Relaxed point defects in GaSnO2 (R-3m)

Each is one defect in a periodic cell, named by the atoms that it adds and removes. Nearby atoms may have rearranged, and its site needn't be the most stable one. Unless it was free, the lattice is the bulk crystal's, which may come from another functional.

One O vacancy (Ga16O31Sn16), relaxed in r2SCAN:
63
Lattice="6.0929 -3.5177 -6.5991 0 7.0354 -6.5991 6.0929 3.5177 6.5991" pbc="T T T"
Ga 6.093 3.518 -13.193
O 6.093 -0.046 -7.611
O 3.006 5.3 -7.611
O 9.18 5.3 -7.611
O 4.635 2.676 -7.472
O 7.551 2.676 -7.472
O 6.093 5.201 -7.472
Ga 6.093 1.641 -6.657
Ga 4.467 4.456 -6.657
Ga 7.719 4.456 -6.657
Ga 3.058 1.766 -6.553
Ga 9.128 1.766 -6.553
Ga 6.093 7.022 -6.553
O 6.093 -1.76 -5.578
O 4.579 0.849 -5.604
O 7.607 0.849 -5.604
O 3.024 3.541 -5.604
O 9.161 3.541 -5.604
O 1.522 6.157 -5.578
O 4.539 6.164 -5.604
O 7.647 6.164 -5.604
O 10.663 6.157 -5.578
Sn 6.093 3.518 -3.947
Sn 6.093 -1.751 -3.345
Sn 1.537 0.887 -3.315
Sn 10.649 0.887 -3.315
Sn 1.53 6.152 -3.345
Sn 10.656 6.152 -3.345
Sn 6.093 8.779 -3.315
Sn 4.598 0.919 -3.24
Sn 7.588 0.919 -3.24
Sn 3.095 3.522 -3.24
Sn 9.091 3.522 -3.24
Sn 4.59 6.112 -3.24
Sn 7.596 6.112 -3.24
O 1.52 0.878 -0.967
O 4.583 0.875 -0.989
O 7.603 0.875 -0.989
O 10.665 0.878 -0.967
O 3.049 3.531 -0.989
O 9.136 3.531 -0.989
O 4.56 6.147 -0.989
O 7.626 6.147 -0.989
O 6.093 8.798 -0.967
O 6.093 3.518 -0.943
Ga 3.041 0.02 0.006
Ga 9.145 0.02 0.006
Ga 1.538 2.623 0.006
Ga 10.648 2.623 0.006
Ga 4.598 2.655 -0.015
Ga 7.588 2.655 -0.015
Ga 6.093 5.244 -0.015
Ga 4.59 7.909 0.006
Ga 7.596 7.909 0.006
O 6.093 1.733 1.023
O 3.065 1.77 0.987
O 9.121 1.77 0.987
O 4.548 4.41 1.023
O 7.638 4.41 1.023
O 6.093 7.014 0.987
Sn 3.06 1.767 3.262
Sn 9.126 1.767 3.262
Sn 6.093 7.02 3.262
